Relaxed surfaces of In5TaRh6 (Cmmm)

Miller indices refer to the conventional cell with roughly a = 4.4 Å, b = 13.2 Å, c = 6.7 Å. A slab's termination, or an adsorbate's site, needn't be the most stable one. Unless it was free, the lattice is the bulk crystal's, which may come from another functional.

A (010) slab (10 In, 12 Rh and 2 Ta atoms), relaxed in RPBE:
24
Lattice="4.4313 0 0 0 7.0495 0 0 0 25.9822" pbc="T T F"
In 0 3.525 7.185
In 0 0 7.285
Rh 2.216 1.864 7.657
Rh 2.216 5.185 7.657
In 2.216 0 9.641
Ta 2.216 3.525 9.61
Rh 0 1.918 9.697
Rh 0 5.132 9.697
In 0 0 11.849
Rh 2.216 1.791 11.836
Rh 2.216 5.259 11.836
In 0 3.525 11.908
In 2.216 0 14.133
Rh 0 1.791 14.146
In 2.216 3.525 14.074
Rh 0 5.259 14.146
In 0 0 16.342
Rh 2.216 1.918 16.286
Rh 2.216 5.132 16.286
Ta 0 3.525 16.372
Rh 0 1.864 18.325
Rh 0 5.185 18.325
In 2.216 0 18.697
In 2.216 3.525 18.798
